Relaxed structures from a DFT study of these cases:
- C on O's site with added H near the interface of amorphous SiO2 on amorphous InGaZnO4 (model 2)
- C on O's site near the interface of amorphous SiO2 on amorphous InGaZnO4 (model 2)

They can include metastable forms and reference structures, such as a clean host or a free molecule. Learned potentials proposed many of the starting structures, and made any amorphous part.

A periodic cell (CGa20HIn20O149Si35Zn20, charge -1), relaxed in HSE06:
246
Lattice="11 0 0 0 11 0 0 0 26.7144" pbc="T T T"
In 8.323 5.683 0.048
O 6.941 1.398 0.122
In 10.996 9.041 0.101
O 3.531 9.076 0.134
Zn 9.005 1.145 0.21
O 7.217 3.889 0.528
Zn 10.689 3.518 0.632
O 6.703 6.866 0.738
O 6.818 9.44 0.92
Zn 5.88 0.105 0.966
O 9.742 10.558 0.992
Ga 2.541 10.545 1.118
Zn 2.683 7.586 1.241
O 9.782 7.871 1.378
O 9.477 2.393 1.745
Zn 2.319 2.585 1.738
O 3.975 6.268 1.711
O 4.229 0.03 1.813
O 1.465 9.189 1.816
O 0.962 4.079 2.04
O 9.037 5.33 2.054
O 1.63 0.869 2.164
Zn 10.712 6.532 2.35
In 8.505 9.241 2.29
Zn 10.545 0.759 2.44
In 7.886 3.423 2.602
In 5.735 6.657 2.603
O 1.502 6.842 2.932
O 3.518 3.364 2.952
In 2.857 5.277 3.209
O 6.588 2.017 3.391
O 7.466 7.639 3.455
Ga 4.551 10.273 3.493
O 8.912 10.831 3.542
O 6.749 5.069 3.642
Ga 1.627 8.591 3.645
O 3.524 8.769 3.73
Ga 8.488 5.977 3.809
O 6.349 10.197 3.775
In 0.078 3.634 3.854
Zn 4.786 2.41 4.022
O 0.138 1.653 4.22
Zn 1.897 0.835 4.292
O 9.137 4.052 4.375
O 4.439 6.275 4.415
O 10.077 6.684 4.402
O 3.852 0.632 4.521
Ga 7.339 0.676 4.452
O 0.907 10.014 4.613
Zn 10.069 0.106 5.149
O 1.541 4.664 5.079
Zn 6.88 8.681 5.124
Ga 5.722 5.145 5.331
Ga 3.705 7.726 5.463
O 1.774 7.784 5.538
O 4.537 3.675 5.574
O 8.619 1.355 5.654
O 5.027 9.011 5.973
Ga 2.754 3.644 6.144
In 0.22 6.356 6.134
O 6.625 6.716 6.124
O 8.315 9.558 6.095
O 6.174 0.956 6.247
O 2.316 1.84 6.251
In 9.015 3.257 6.41
O 7.024 4.211 6.4
In 4.32 0.053 6.53
Ga 1.081 9.493 6.462
O 10.993 10.99 6.911
O 3.949 6.683 7.022
O 9.522 5.316 7.069
Zn 7.873 0.387 7.303
Zn 6.165 2.678 7.296
Ga 7.717 5.783 7.316
O 2.689 9.884 7.253
Ga 0.873 1.509 7.408
O 10.867 3.039 7.392
O 10.855 8.334 7.43
Zn 5.55 7.73 7.502
Ga 9.026 8.826 7.588
O 2.795 4.138 7.898
O 8.046 2.275 8.129
O 1.036 6.094 8.159
O 8.168 7.388 8.333
Ga 2.942 5.984 8.365
O 4.4 0.606 8.585
Zn 0.012 4.49 8.691
O 8.364 10.113 8.78
Zn 3.314 2.529 8.886
O 5.375 3.056 9.006
O 1.643 1.463 9.074
O 7.157 5.247 9.054
O 5.402 8.736 9.056
Ga 0.638 7.828 9.224
In 3.523 9.697 9.17
O 2.544 7.735 9.509
Ga 8.593 2.68 9.817
O 4.168 5.775 9.784
Ga 8.681 6.173 9.806
Ga 5.631 4.638 9.923
O 0.501 9.582 10.039
Zn 9.805 10.544 10.042
O 9.467 4.378 10.102
O 9.952 1.488 10.169
O 10.269 7.107 10.181
In 6.985 8.91 10.342
In 5.239 1.329 10.428
Ga 0.68 1.972 10.535
O 1.026 3.8 10.797
O 3.677 2.643 10.86
O 3.477 10.574 11.042
O 7.326 2.123 11.07
Ga 3.724 7.052 11.136
O 7.86 7.097 11.188
O 6.072 10.616 11.29
O 8.69 9.699 11.515
Ga 2.695 3.896 11.676
O 5.874 4.725 11.741
In 1.562 10.116 11.746
Zn 10.51 4.625 11.902
O 5.32 7.848 11.866
O 0.942 1.105 12.114
O 3.001 5.662 12.228
O 2.719 8.25 12.226
In 9.63 7.921 12.267
In 7.604 0.383 12.416
Zn 6.903 3.355 12.667
O 10.813 6.299 12.723
In 4.383 9.618 12.736
In 6.721 6.355 12.805
Zn 1.469 7.049 13.142
O 0.314 9.024 13.287
O 6.148 1.777 13.439
O 10.198 3.335 13.409
O 2.513 3.448 13.448
O 8.07 4.707 13.414
O 8.969 0.625 13.809
O 2.448 10.426 13.778
In 0.841 2.159 13.906
O 8.192 7.55 13.87
O 5.572 10.433 14.17
In 3.451 5.076 14.264
O 5.255 6.216 14.399
Si 9.176 4.09 14.541
Si 1.133 9.834 14.471
Si 5.612 0.945 14.735
O 0.153 0.039 14.963
O 2.181 6.524 15.055
Si 9.513 10.946 15.131
O 4.177 1.517 15.23
O 8.142 3.035 15.304
H 0.014 5.404 15.369
Si 8.192 8.056 15.418
O 8.974 9.465 15.385
O 4.028 8.23 15.643
O 1.653 2.356 15.714
Si 5.297 7.223 15.704
C 10.122 4.914 15.754
O 6.599 8.122 15.784
O 1.435 8.916 15.757
O 6.611 1.086 16.01
Si 3.167 2.377 16.121
O 3.859 3.964 16.141
Si 2.518 7.769 16.055
O 9.201 0.84 16.424
Si 7.971 1.885 16.411
O 8.824 7.241 16.625
O 5.072 6.198 16.936
Si 9.458 5.8 17.116
Si 4.652 4.718 17.407
O 2.514 7.509 17.635
O 3.178 1.961 17.672
O 5.921 3.876 17.833
O 7.968 2.425 17.933
O 8.238 5.085 17.971
O 10.513 6.273 18.289
O 0.766 0.804 18.439
Si 7.413 3.827 18.485
O 3.655 4.818 18.648
Si 2.042 1.789 18.797
Si 2.591 7.917 19.196
O 1.435 3.196 19.299
O 9.897 9.797 19.311
O 3.002 9.459 19.438
Si 10.88 0.078 19.594
Si 10.882 6.584 19.805
O 1.186 7.537 19.861
O 2.927 1.081 19.963
O 3.704 7.053 19.968
O 7.339 3.786 20.105
Si 3.836 5.463 20.127
O 9.948 1.162 20.38
Si 2.587 10.605 20.511
O 0.17 5.17 20.579
O 9.772 7.478 20.597
Si 1.304 4.019 20.684
O 5.294 5.255 20.714
Si 9.342 9.027 20.667
O 0.993 10.534 20.652
O 2.704 4.767 21.035
O 7.747 9.089 21.008
Si 6.508 4.42 21.335
Si 9.42 0.636 21.824
O 1.048 2.897 21.822
O 9.857 10.035 21.89
O 7.803 0.571 21.955
O 3.241 10.453 21.952
O 5.853 3.257 22.245
O 7.39 5.428 22.208
O 5.701 9.898 22.348
Si 7.29 10.038 22.265
O 10.058 1.583 22.959
Si 4.424 10.61 23.01
Si 0.491 2.303 23.201
O 4.849 1.117 23.371
O 9.634 4.991 23.416
O 8.789 7.389 23.383
Si 8.258 5.856 23.496
Si 5.291 2.64 23.601
O 7.88 9.735 23.755
O 1.39 1.238 24.044
O 3.943 3.376 24.179
O 0.5 3.51 24.259
O 0.938 6.031 24.304
Si 8.88 8.634 24.41
O 3.917 9.913 24.363
Si 10.783 4.915 24.518
O 6.441 2.802 24.742
O 3.226 7.364 24.805
O 7.52 5.592 24.878
O 10.319 9.114 24.878
Si 2.067 6.396 25.401
Si 4.013 8.669 25.374
O 5.592 8.321 25.473
Si 1.204 1.292 25.667
Si 3.456 3.537 25.708
O 8.169 8.129 25.809
O 2.774 4.983 25.91
O 10.211 4.923 26.054
O 10.781 1.845 26.193
O 2.365 2.397 26.257
O 1.542 10.84 26.276
Si 6.34 2.861 26.361
O 1.324 7.164 26.607
Si 6.75 8.217 26.562
O 4.746 3.165 26.655

A periodic cell (CGa20HIn20O149Si35Zn20, charge +4, net moment 1 μB), relaxed in HSE06:
246
Lattice="11 0 0 0 11 0 0 0 26.7144" pbc="T T T"
O 3.453 9.036 0.03
In 8.319 5.764 0.066
Zn 8.983 1.124 0.203
O 6.941 1.442 0.175
Zn 10.735 3.498 0.536
O 7.163 3.936 0.569
O 6.586 6.871 0.717
Zn 5.812 0.11 0.853
O 6.715 9.43 0.875
O 9.695 10.495 0.944
Zn 2.679 7.55 1.097
Ga 2.505 10.439 1.078
O 9.691 7.782 1.192
Zn 2.397 2.442 1.725
O 9.584 2.401 1.847
O 3.825 6.231 1.771
O 1.485 9.034 1.825
O 4.201 10.923 1.779
O 1.049 3.998 1.972
O 9.022 5.319 2.035
O 1.615 0.748 2.164
In 8.43 9.154 2.165
Zn 10.661 6.594 2.279
Zn 10.561 0.58 2.397
In 7.863 3.422 2.533
In 5.622 6.632 2.586
O 3.488 3.232 3.056
In 2.743 5.14 3.161
O 1.301 6.715 3.281
O 6.627 1.978 3.355
O 7.333 7.635 3.379
Ga 4.561 10.189 3.455
O 8.951 10.675 3.49
In 10.937 3.341 3.566
O 6.706 5.046 3.629
Ga 1.695 8.54 3.628
Ga 8.383 6.008 3.702
O 3.569 8.658 3.781
O 6.343 10.148 3.844
Zn 4.841 2.313 4.036
Ga 7.438 0.597 4.271
Zn 1.912 0.714 4.269
O 0.132 1.466 4.255
O 9.163 4.043 4.317
O 9.833 6.925 4.288
O 3.864 0.542 4.496
O 4.389 6.154 4.506
O 0.988 9.866 4.707
O 1.517 4.473 5.002
Zn 6.925 8.64 5.134
Zn 10.069 10.923 5.155
Ga 5.764 5.11 5.336
In 0.306 6.208 5.474
O 8.592 1.246 5.582
Ga 3.74 7.599 5.553
O 4.636 3.573 5.665
O 1.831 7.654 5.761
Ga 2.791 3.497 6.036
O 6.683 6.74 6.139
O 5.021 8.917 6.051
O 8.388 9.518 6.145
O 6.112 0.964 6.345
O 2.354 1.712 6.261
In 8.993 3.159 6.26
O 7.125 4.252 6.429
In 4.326 10.986 6.497
Ga 1.185 9.386 6.572
O 9.724 5.331 6.792
O 10.992 10.872 6.939
Zn 7.798 0.336 7.216
Zn 6.105 2.726 7.239
Ga 7.913 5.848 7.202
Ga 0.859 1.424 7.349
O 10.778 2.901 7.344
O 4.002 6.606 7.252
O 2.749 9.907 7.394
Zn 5.606 7.702 7.562
Ga 9.243 8.888 7.603
O 2.717 3.959 7.827
O 0.04 8.39 7.752
O 7.999 2.237 8.102
Zn 10.978 4.602 8.165
O 8.554 7.323 8.28
Ga 2.949 5.697 8.391
O 4.489 0.672 8.663
O 1.167 6.01 8.745
Zn 3.323 2.357 8.82
O 8.432 10.133 8.799
O 1.628 1.379 9.046
O 5.355 3.203 9.028
O 7.079 5.527 8.992
O 5.487 8.776 9.102
In 3.67 9.809 9.266
Ga 0.687 7.753 9.411
Ga 8.681 2.747 9.689
O 9.474 4.481 9.822
Ga 8.66 6.264 9.816
Ga 5.677 4.801 9.868
O 2.54 8.072 9.938
Zn 9.824 10.735 10.041
O 3.894 5.502 10.072
O 10.03 1.631 10.228
In 5.482 1.504 10.336
In 7.091 9.21 10.259
Ga 0.788 2.046 10.507
O 0.122 9.325 10.497
O 10.428 6.855 10.593
O 3.696 2.462 11.002
O 1.344 3.772 10.962
Zn 0.012 5.069 11.021
O 7.453 2.278 11.077
O 7.929 7.397 11.11
O 3.49 10.646 11.224
Ga 3.527 7.281 11.343
Ga 3.123 4.245 11.442
O 6.117 10.789 11.367
O 8.689 10.001 11.572
O 5.971 4.941 11.7
In 1.586 10.024 11.746
O 5.228 7.939 11.895
O 1.075 1.067 12.015
In 9.71 8.287 12.182
O 2.727 5.917 12.369
In 7.684 0.559 12.541
Zn 7.033 3.59 12.544
In 6.726 6.658 12.687
O 2.786 8.465 12.68
In 4.559 9.749 12.812
In 2.775 1.734 12.932
O 3.545 3.627 13.218
O 8.303 5.01 13.227
O 10.625 6.578 13.327
O 6.398 2.086 13.544
Si 9.879 5.155 13.451
O 0.4 9.245 13.459
Zn 1.449 7.312 13.565
O 8.178 7.856 13.773
O 2.521 10.855 13.92
O 8.855 0.559 14.159
O 5.75 10.711 14.203
In 3.648 5.342 14.251
O 5.489 6.353 14.449
Si 1.24 10.115 14.605
Si 5.801 1.219 14.776
O 1.863 2.564 14.948
O 10.303 4.517 14.962
O 4.286 1.691 15.179
O 2.33 6.631 15.227
O 0.198 0.153 15.274
H 1.146 1.984 15.259
Si 8.339 8.042 15.378
Si 9.583 10.898 15.394
O 9.246 9.332 15.656
O 8.901 3.117 15.82
Si 5.498 7.256 15.837
O 4.269 8.303 15.753
O 1.741 9.106 15.753
Si 3.177 2.552 15.962
C 9.536 4.194 15.954
O 6.848 8.086 16.018
O 6.709 1.525 16.086
O 9.023 6.749 16.101
O 3.808 4.078 16.166
Si 2.736 7.922 16.171
O 9.141 0.685 16.75
Si 8.104 1.877 16.769
O 5.185 6.161 16.982
O 2.644 1.997 17.326
Si 9.236 5.656 17.261
Si 4.588 4.76 17.5
O 2.664 7.632 17.724
O 5.761 3.78 17.974
O 7.925 5.161 18.026
O 7.996 2.526 18.204
O 10.386 6.073 18.265
O 0.513 0.804 18.372
Si 1.784 1.784 18.682
Si 7.216 3.852 18.693
O 3.524 4.92 18.659
O 1.243 3.198 19.23
Si 2.529 7.94 19.313
O 9.806 9.732 19.283
Si 10.722 0.053 19.593
O 2.951 9.455 19.605
O 2.841 1.091 19.672
O 1.03 7.522 19.706
Si 10.779 6.526 19.809
Si 3.682 5.428 20.215
O 3.508 7.018 20.178
O 7.268 3.852 20.271
O 9.764 1.118 20.356
O 9.618 7.409 20.498
Si 2.507 10.732 20.493
O 0.072 5.136 20.582
Si 9.207 8.973 20.635
O 0.91 10.64 20.619
Si 1.161 3.932 20.686
O 5.153 5.181 20.732
O 7.613 9.034 20.943
O 2.577 4.626 21.047
Si 6.346 4.423 21.481
Si 9.27 0.572 21.812
O 0.89 2.771 21.766
O 9.745 9.974 21.839
O 7.655 0.513 21.894
O 3.162 10.858 21.927
O 5.521 9.87 22.219
Si 7.115 9.988 22.189
O 5.733 3.186 22.296
O 7.167 5.475 22.332
O 9.931 1.484 22.957
Si 4.333 10.632 22.99
Si 0.363 2.206 23.184
O 9.499 4.962 23.397
O 8.717 7.378 23.356
Si 8.154 5.867 23.543
O 4.929 1.008 23.584
Si 5.25 2.574 23.688
O 7.698 9.688 23.677
O 1.287 1.169 24.039
O 3.869 3.278 24.212
O 0.37 3.443 24.202
O 3.719 9.777 24.201
O 0.852 5.956 24.262
Si 8.749 8.65 24.35
Si 10.675 4.857 24.47
O 6.407 2.861 24.793
O 3.158 7.24 24.789
O 10.185 9.177 24.782
O 7.462 5.631 24.949
Si 3.917 8.595 25.261
Si 1.975 6.295 25.368
O 5.504 8.316 25.39
Si 1.132 1.209 25.657
Si 3.385 3.458 25.732
O 8.068 8.164 25.772
O 2.655 4.885 25.924
O 10.15 4.88 26.026
O 10.727 1.798 26.2
O 2.322 2.278 26.273
O 1.428 10.745 26.281
Si 6.299 2.896 26.403
Si 6.636 8.205 26.505
O 1.242 7.095 26.579
O 4.682 3.13 26.701
In 10.923 8.998 26.669

A periodic cell (Ga20In20O150Si35Zn20), relaxed in r2SCAN:
245
Lattice="11 0 0 0 11 0 0 0 26.7144" pbc="T T T"
O 4.727 3.192 0.002
In 10.986 9.023 0.046
O 6.972 1.478 0.149
In 8.424 5.837 0.133
Zn 9.004 1.141 0.223
O 3.506 9.016 0.161
Zn 10.711 3.502 0.622
O 7.214 3.985 0.557
O 6.7 6.937 0.761
O 6.77 9.505 0.907
Zn 5.892 0.208 0.988
O 9.728 10.518 0.968
Ga 2.54 10.49 1.103
Zn 2.661 7.526 1.243
O 9.713 7.762 1.245
Zn 2.342 2.524 1.747
O 3.966 6.205 1.697
O 4.224 0.027 1.784
O 9.527 2.376 1.774
O 1.43 9.154 1.818
O 1.017 4.052 2.02
O 1.619 0.815 2.148
O 9.096 5.311 2.09
In 8.48 9.197 2.237
Zn 10.728 6.557 2.333
Zn 10.561 0.701 2.426
In 7.896 3.427 2.563
In 5.724 6.648 2.602
O 1.508 6.816 2.943
O 3.503 3.278 3.022
In 2.848 5.217 3.192
O 6.605 1.962 3.306
Ga 4.585 10.23 3.444
O 7.483 7.622 3.453
O 8.964 10.771 3.512
O 6.765 5.056 3.648
Ga 1.667 8.576 3.631
O 3.575 8.713 3.688
O 6.384 10.15 3.748
In 0.082 3.581 3.813
Ga 8.515 5.968 3.821
Zn 4.841 2.356 4.019
Zn 1.941 0.805 4.236
O 0.176 1.604 4.231
O 9.147 4.045 4.349
Ga 7.383 0.635 4.365
O 4.457 6.23 4.436
O 10.091 6.762 4.363
O 3.881 0.588 4.469
O 0.965 9.993 4.624
Zn 10.107 0.06 5.126
O 1.577 4.631 5.059
Zn 6.909 8.657 5.124
Ga 5.767 5.141 5.34
Ga 3.762 7.691 5.467
O 1.846 7.772 5.542
O 8.632 1.308 5.583
O 4.622 3.615 5.605
In 0.284 6.373 6.047
O 5.05 8.996 5.977
Ga 2.801 3.58 6.091
O 6.686 6.752 6.137
O 8.339 9.567 6.092
O 6.168 0.971 6.187
O 2.416 1.757 6.247
In 9.009 3.206 6.335
O 7.077 4.246 6.421
In 4.314 0.074 6.504
Ga 1.152 9.47 6.47
O 9.607 5.288 6.91
O 10.992 10.926 6.91
O 4.003 6.65 7.064
Zn 7.83 0.363 7.225
Zn 6.123 2.699 7.212
O 10.92 2.943 7.202
Ga 7.822 5.819 7.294
O 2.73 9.897 7.296
Ga 0.928 1.429 7.363
Zn 5.588 7.724 7.517
O 10.951 8.324 7.465
Ga 9.153 8.895 7.557
O 2.8 4.074 7.851
O 8.018 2.218 8.059
O 1.094 6.115 8.165
Zn 0.043 4.476 8.322
O 8.461 7.371 8.303
Ga 2.972 5.896 8.361
O 4.505 0.646 8.594
Zn 3.363 2.48 8.848
O 8.392 10.138 8.762
O 1.722 1.344 9.027
O 5.452 3.156 8.966
O 7.085 5.485 9.042
O 5.46 8.744 9.06
In 3.599 9.759 9.208
Ga 0.681 7.805 9.276
O 9.473 4.422 9.625
O 2.578 7.808 9.597
Ga 8.65 2.693 9.695
Ga 8.71 6.242 9.811
Ga 5.638 4.738 9.9
O 4.036 5.699 9.898
O 10.063 1.575 10.02
Zn 9.826 10.664 10.017
O 0.389 9.521 10.106
In 7.065 9.102 10.271
In 5.432 1.477 10.373
Ga 0.796 2.011 10.45
O 10.482 6.905 10.436
O 1.277 3.823 10.524
O 3.743 2.603 10.812
O 7.474 2.212 11.076
Zn 10.761 4.864 11.127
O 7.916 7.282 11.14
O 3.442 10.541 11.111
Ga 3.581 7.14 11.194
O 6.085 10.72 11.292
O 8.729 9.876 11.526
Ga 2.854 3.964 11.58
O 5.92 4.803 11.73
In 1.515 10.133 11.762
O 5.194 7.923 11.932
O 0.891 1.175 12.077
O 2.886 5.719 12.284
In 9.622 8.098 12.326
O 2.569 8.258 12.384
In 7.578 0.415 12.554
Zn 7.146 3.535 12.599
In 6.674 6.527 12.72
In 4.354 9.726 12.846
Si 9.909 4.94 13.207
O 8.252 4.999 13.258
Zn 1.408 6.994 13.325
O 0.232 9.181 13.31
O 2.766 3.386 13.352
O 6.279 2.056 13.468
O 10.538 6.487 13.498
In 0.982 2.278 13.827
O 8.045 7.86 13.808
O 2.42 10.545 13.829
O 10.56 3.723 14.007
O 8.879 0.544 14.054
O 5.758 10.672 14.128
In 3.569 5.041 14.25
O 5.384 6.177 14.446
Si 1.118 9.89 14.522
Si 5.749 1.194 14.745
O 2.268 6.433 15.128
O 0.141 0.01 15.171
O 4.268 1.556 15.282
Si 8.225 8.008 15.416
Si 9.512 10.909 15.364
O 4.127 8.193 15.623
O 1.704 2.373 15.681
O 1.502 8.843 15.685
O 9.05 9.374 15.709
Si 5.38 7.159 15.774
O 8.492 3.505 15.918
O 6.756 1.516 15.992
Si 2.607 7.737 16.048
O 6.698 8.034 15.993
O 8.905 6.726 16.147
Si 3.199 2.378 16.152
O 3.863 3.964 16.196
O 9.205 0.87 16.635
O 9.656 4.131 16.603
Si 8.117 2.054 16.685
O 5.108 6.138 16.999
Si 9.167 5.588 17.266
Si 4.585 4.7 17.503
O 2.61 7.542 17.636
O 3.148 1.934 17.695
O 5.753 3.764 18.057
O 7.955 2.471 18.235
O 7.865 5.224 18.153
O 10.327 6.123 18.251
O 0.719 0.778 18.441
Si 7.236 3.833 18.713
O 3.531 4.898 18.685
Si 1.99 1.772 18.805
Si 2.518 7.933 19.202
O 1.371 3.19 19.277
O 9.833 9.775 19.301
O 2.924 9.469 19.476
Si 10.82 0.059 19.598
O 1.035 7.534 19.674
Si 10.773 6.538 19.759
O 2.855 1.091 19.999
O 3.531 7.069 20.101
Si 3.723 5.48 20.196
O 7.282 3.834 20.314
O 9.889 1.147 20.38
O 9.657 7.438 20.532
O 0.106 5.154 20.551
Si 2.515 10.617 20.556
Si 1.227 3.98 20.685
O 5.2 5.295 20.749
Si 9.254 9.003 20.655
O 0.918 10.521 20.676
O 7.658 9.073 20.995
O 2.62 4.717 21.086
Si 6.376 4.485 21.48
Si 9.351 0.612 21.822
O 0.946 2.842 21.797
O 7.728 0.568 21.914
O 9.778 10.001 21.879
O 3.158 10.491 22.003
Si 7.201 10.042 22.247
O 5.696 3.286 22.306
O 5.612 9.898 22.343
O 7.223 5.502 22.368
O 10 1.525 22.98
Si 4.357 10.611 23.054
Si 0.431 2.261 23.205
O 9.566 5.01 23.431
O 8.759 7.43 23.387
O 4.825 1.098 23.462
Si 8.21 5.908 23.578
Si 5.216 2.639 23.677
O 7.808 9.77 23.735
O 1.365 1.22 24.046
O 3.861 3.357 24.243
O 0.438 3.489 24.235
O 0.908 6.009 24.292
Si 8.841 8.698 24.393
O 3.838 9.888 24.39
Si 10.74 4.9 24.512
O 6.396 2.871 24.776
O 3.2 7.316 24.823
O 10.293 9.181 24.825
O 7.542 5.675 24.998
Si 2.02 6.366 25.412
Si 3.977 8.633 25.384
O 5.563 8.316 25.451
Si 1.186 1.25 25.673
Si 3.412 3.524 25.78
O 8.141 8.232 25.808
O 2.692 4.955 25.974
O 10.222 4.906 26.067
O 10.765 1.817 26.196
O 2.348 2.345 26.3
O 1.522 10.786 26.265
Si 6.34 2.944 26.4
O 1.276 7.155 26.61
Si 6.713 8.272 26.554
